Relaxed structures: R-3m RbLuSe2(10-11) on I-42d CuGaSe2(110)

4 cells of RbLuSe2(10-11) on 3 of CuGaSe2(110), with [1-210] along [1-10]; the film is strained by +3.8% and −3.8% in the plane and −0.4% along its normal. The learned potential PET-MAD placed the film on the substrate, for up to three pairs of terminations. DFT then relaxed up to 6 Å on each side of the interface, with the rest of the substrate held and the rest of the film rigid, and the same atoms of each slab alone.

The interface (36 Cu, 36 Ga, 24 Lu, 24 Rb and 120 Se atoms), relaxed in r2SCAN+rVV10:
240
Lattice="4.6083 6.4309 0 -15.7654 6.4309 0 0 0 60.48" pbc="T T F"
Se -3.401 2.473 7.125
Se -12.375 8.904 7.125
Se -5.584 8.904 7.125
Se -7.937 5.7 7.467
Se -1.146 5.7 7.467
Se -10.12 12.131 7.467
Ga -12.689 6.819 8.046
Ga -5.898 6.819 8.046
Ga 0.893 6.818 8.046
Cu -8.285 3.41 8.071
Cu -1.493 3.41 8.071
Cu -10.468 9.84 8.071
Cu -4.291 3.028 9.267
Cu -13.265 9.459 9.267
Cu -6.474 9.459 9.267
Se 0.098 2.422 9.48
Se -11.276 5.522 9.475
Se -4.485 5.522 9.475
Se 2.306 5.522 9.475
Ga -9.042 6.434 9.464
Ga -2.25 6.434 9.464
Ga 4.541 6.434 9.464
Se -8.877 8.853 9.48
Se -2.086 8.853 9.48
Se -3.354 2.401 11.411
Ga -7.858 3.226 11.435
Ga -1.067 3.226 11.435
Cu -12.377 6.423 11.42
Cu -5.586 6.423 11.42
Cu 1.205 6.423 11.42
Se -12.328 8.832 11.411
Se -5.537 8.832 11.411
Ga -10.041 9.657 11.435
Se -7.863 5.647 11.455
Se -1.071 5.647 11.455
Se -10.045 12.078 11.455
Cu 0 0 13.414
Se 0.021 2.399 13.429
Ga -4.487 3.215 13.414
Ga 2.304 3.215 13.414
Se -11.239 5.639 13.399
Se -4.448 5.639 13.399
Se 2.343 5.639 13.399
Cu -8.974 6.431 13.414
Cu -2.183 6.431 13.414
Se -8.953 8.83 13.429
Se -2.161 8.83 13.429
Ga -6.67 9.646 13.414
Se -3.356 2.424 15.407
Cu -7.883 3.215 15.392
Cu -1.091 3.215 15.392
Se -7.861 5.615 15.376
Se -1.07 5.615 15.376
Ga -12.37 6.431 15.392
Ga -5.579 6.431 15.392
Ga 1.213 6.431 15.392
Se -12.331 8.855 15.407
Se -5.539 8.855 15.407
Cu -10.066 9.646 15.392
Se -10.044 12.045 15.376
Ga 0 0 17.37
Se 0.039 2.424 17.354
Cu -4.487 3.215 17.37
Cu 2.304 3.215 17.37
Se -11.257 5.615 17.385
Se -4.466 5.615 17.385
Se 2.326 5.615 17.385
Ga -8.974 6.431 17.37
Ga -2.183 6.431 17.37
Se -8.935 8.855 17.354
Se -2.144 8.855 17.354
Cu -6.67 9.646 17.37
Se -3.374 2.399 19.332
Ga -7.883 3.215 19.347
Ga -1.091 3.215 19.347
Cu -12.37 6.431 19.347
Cu -5.579 6.431 19.347
Cu 1.213 6.431 19.347
Se -12.348 8.83 19.332
Se -5.557 8.83 19.332
Ga -10.066 9.646 19.347
Se -7.843 5.639 19.363
Se -1.052 5.639 19.363
Se -10.026 12.07 19.363
Cu 0 0 21.325
Se 0.021 2.399 21.341
Ga -4.487 3.215 21.325
Ga 2.304 3.215 21.325
Se -11.239 5.639 21.31
Se -4.448 5.639 21.31
Se 2.343 5.639 21.31
Cu -8.974 6.431 21.325
Cu -2.183 6.431 21.325
Se -8.953 8.83 21.341
Se -2.161 8.83 21.341
Ga -6.67 9.646 21.325
Se -3.356 2.424 23.319
Cu -7.883 3.215 23.303
Cu -1.091 3.215 23.303
Se -7.861 5.615 23.288
Se -1.07 5.615 23.288
Ga -12.37 6.431 23.303
Ga -5.579 6.431 23.303
Ga 1.213 6.431 23.303
Se -12.331 8.855 23.319
Se -5.539 8.855 23.319
Cu -10.066 9.646 23.303
Se -10.044 12.045 23.288
Se -2.118 8.854 25.218
Ga 0.007 0.023 25.285
Se 0.019 2.446 25.289
Cu -4.46 3.199 25.315
Se -11.248 5.627 25.323
Se -4.43 5.605 25.296
Se 2.332 5.619 25.331
Ga -2.149 6.438 25.278
Ga -8.957 6.451 25.27
Se -8.972 8.876 25.266
Cu -13.465 9.635 25.315
Cu -6.7 9.651 25.288
Se -5.525 8.662 27.143
Se -7.742 5.607 27.188
Ga -3.301 9.615 27.193
Se -3.386 2.344 27.284
Ga -1.13 3.228 27.315
Se -1.008 5.665 27.268
Se -12.4 8.745 27.305
Ga -10.157 9.653 27.259
Se -10.001 12.078 27.288
Cu -5.323 6.167 27.49
Cu -12.243 6.261 27.461
Cu 1.357 6.312 27.46
Ga -4.844 3.733 28.623
Cu -9.312 6.518 28.647
Cu -2.656 6.666 28.628
Ga -6.907 9.953 28.551
Cu -0.362 0.207 28.792
Ga 2.029 3.553 28.881
Se -8.935 8.807 29.167
Se -2.253 8.964 29.232
Se -0.063 2.49 29.359
Se -11.232 5.602 29.527
Se 2.261 5.742 29.585
Se -4.499 5.759 29.688
Rb -0.709 7.054 31.706
Rb -8.678 10.656 31.955
Se -14.254 7.271 32.618
Se -3.945 7.197 32.727
Se -11.878 10.409 32.733
Se -6.214 3.923 32.755
Lu 1.585 3.207 33.908
Lu -6.251 6.375 33.895
Lu 3.881 6.435 33.893
Lu -3.938 9.634 33.907
Se -1.074 2.691 34.635
Se -8.921 5.888 34.6
Se 1.189 5.923 34.571
Se -6.656 9.12 34.563
Rb -12.258 5.936 35.237
Rb -4.378 2.688 35.285
Rb -2.15 5.83 35.304
Rb -10.019 9.026 35.285
Se -5.453 5.838 36.407
Se -3.153 9.037 36.408
Se -13.34 9.053 36.397
Se -11.035 12.256 36.378
Lu -0.207 2.065 37.237
Lu -8.085 5.279 37.238
Lu 2.095 5.288 37.247
Lu -5.789 8.504 37.236
Se -2.781 1.472 38.166
Se -10.664 4.687 38.166
Se -0.477 4.687 38.166
Se -8.36 7.903 38.166
Rb -3.774 4.639 38.976
Rb -11.656 7.854 38.976
Rb -1.47 7.854 38.976
Rb -9.352 11.069 38.976
Se 0.817 1.373 39.784
Se -7.065 4.588 39.784
Se 3.121 4.588 39.784
Se -4.761 7.804 39.784
Lu -1.782 0.78 40.728
Lu -9.665 3.996 40.728
Lu 0.522 3.996 40.728
Lu -7.36 7.211 40.728
Se -2.076 3.4 41.674
Se -9.958 6.615 41.674
Se 0.229 6.615 41.674
Se -7.654 9.831 41.674
Rb -5.373 3.351 42.484
Rb -13.255 6.567 42.484
Rb -3.068 6.567 42.484
Rb -10.951 9.782 42.484
Se 1.523 3.301 43.293
Se -6.36 6.516 43.293
Se 3.827 6.516 43.293
Se -4.056 9.732 43.293
Lu -1.076 2.708 44.236
Lu -8.959 5.924 44.236
Lu 1.228 5.924 44.236
Lu -6.655 9.139 44.236
Se -3.675 2.112 45.183
Se -11.557 5.328 45.183
Se -1.37 5.328 45.183
Se -9.253 8.543 45.183
Rb -4.667 5.279 45.992
Rb -12.55 8.494 45.992
Rb -2.363 8.494 45.992
Rb -10.246 11.71 45.992
Se -0.076 2.013 46.801
Se -7.959 5.229 46.801
Se 2.228 5.229 46.801
Se -5.655 8.444 46.801
Lu -2.649 1.416 47.743
Lu -10.532 4.632 47.743
Lu -0.355 4.64 47.744
Lu -8.238 7.855 47.744
Se -3.005 4.09 48.569
Se -10.887 7.306 48.569
Se -0.693 7.325 48.565
Se -8.576 10.54 48.565
Rb -6.311 4.116 49.716
Rb -14.194 7.331 49.716
Rb -4.101 7.252 49.679
Rb -11.984 10.467 49.679
Se -1.773 0.793 50.421
Se -9.655 4.008 50.421
Se 0.481 4.028 50.38
Se -7.402 7.243 50.38
Lu -2.214 3.548 51.088
Lu 0.095 6.734 51.068
Lu -10.097 6.764 51.088
Lu -7.788 9.95 51.068
Se -2.24 5.998 52.227
Se -10.123 9.214 52.227
Se -4.491 2.723 52.287
Se -12.373 5.939 52.287
Rb -3.016 9.01 53.268
Rb -10.899 12.225 53.268

The strained slab of R-3m RbLuSe2(10-11) alone (24 Lu, 24 Rb and 48 Se atoms), relaxed in r2SCAN+rVV10:
96
Lattice="4.6083 6.4309 0 -15.7654 6.4309 0 0 0 35.84" pbc="T T F"
Rb -0.864 7.407 7.111
Rb -8.745 10.619 7.115
Se -6.257 3.985 8.198
Se -14.139 7.199 8.199
Se -3.983 7.234 8.164
Se -11.866 10.449 8.164
Lu 1.618 3.203 9.367
Lu -6.265 6.419 9.368
Lu 3.92 6.44 9.379
Lu -3.963 9.656 9.379
Se 1.203 5.937 10.009
Se -6.68 9.153 10.009
Se -1.05 2.7 10.065
Se -8.933 5.916 10.066
Rb -4.372 2.709 10.747
Rb -2.145 5.845 10.724
Rb -12.257 5.923 10.748
Rb -10.031 9.059 10.726
Se -5.46 5.865 11.867
Se -13.343 9.08 11.867
Se -3.162 9.059 11.869
Se -11.045 12.274 11.869
Lu -0.214 2.091 12.702
Lu -8.097 5.306 12.702
Lu 2.079 5.316 12.701
Lu -5.803 8.531 12.701
Se -2.795 1.501 13.629
Se -10.678 4.716 13.629
Se -0.491 4.716 13.629
Se -8.374 7.931 13.629
Rb -3.788 4.667 14.439
Rb -11.671 7.883 14.439
Rb -1.484 7.883 14.439
Rb -9.366 11.098 14.439
Se 0.803 1.402 15.247
Se -7.08 4.617 15.247
Se 3.107 4.617 15.247
Se -4.775 7.833 15.247
Lu -1.796 0.809 16.191
Lu -9.679 4.024 16.191
Lu 0.508 4.024 16.191
Lu -7.375 7.24 16.191
Se -2.09 3.428 17.137
Se -9.972 6.644 17.137
Se 0.214 6.644 17.137
Se -7.668 9.859 17.137
Rb -5.387 3.38 17.947
Rb -13.27 6.595 17.947
Rb -3.083 6.595 17.947
Rb -10.965 9.811 17.947
Se 1.508 3.33 18.756
Se -6.374 6.545 18.756
Se 3.813 6.545 18.756
Se -4.07 9.76 18.756
Lu -1.091 2.737 19.699
Lu -8.973 5.952 19.699
Lu 1.213 5.952 19.699
Lu -6.669 9.168 19.699
Se -3.689 2.141 20.645
Se -11.571 5.356 20.645
Se -1.384 5.356 20.645
Se -9.267 8.572 20.645
Rb -4.681 5.308 21.455
Rb -12.564 8.523 21.455
Rb -2.377 8.523 21.455
Rb -10.26 11.738 21.455
Se -0.09 2.042 22.264
Se -7.973 5.257 22.264
Se 2.214 5.257 22.264
Se -5.669 8.473 22.264
Lu -2.663 1.445 23.206
Lu -10.546 4.66 23.206
Lu -0.369 4.668 23.207
Lu -8.252 7.884 23.207
Se -3.019 4.119 24.032
Se -10.902 7.334 24.032
Se -0.707 7.353 24.028
Se -8.59 10.569 24.028
Rb -4.115 7.28 25.142
Rb -11.998 10.496 25.142
Rb -6.325 4.144 25.179
Rb -14.208 7.36 25.179
Se 0.466 4.056 25.843
Se -7.416 7.272 25.843
Se -1.787 0.822 25.884
Se -9.669 4.037 25.884
Lu 0.08 6.763 26.531
Lu -7.802 9.978 26.531
Lu -2.228 3.577 26.55
Lu -10.111 6.792 26.55
Se -2.254 6.027 27.689
Se -10.137 9.242 27.689
Se -4.505 2.752 27.75
Se -12.387 5.967 27.75
Rb -3.03 9.039 28.731
Rb -10.913 12.254 28.731
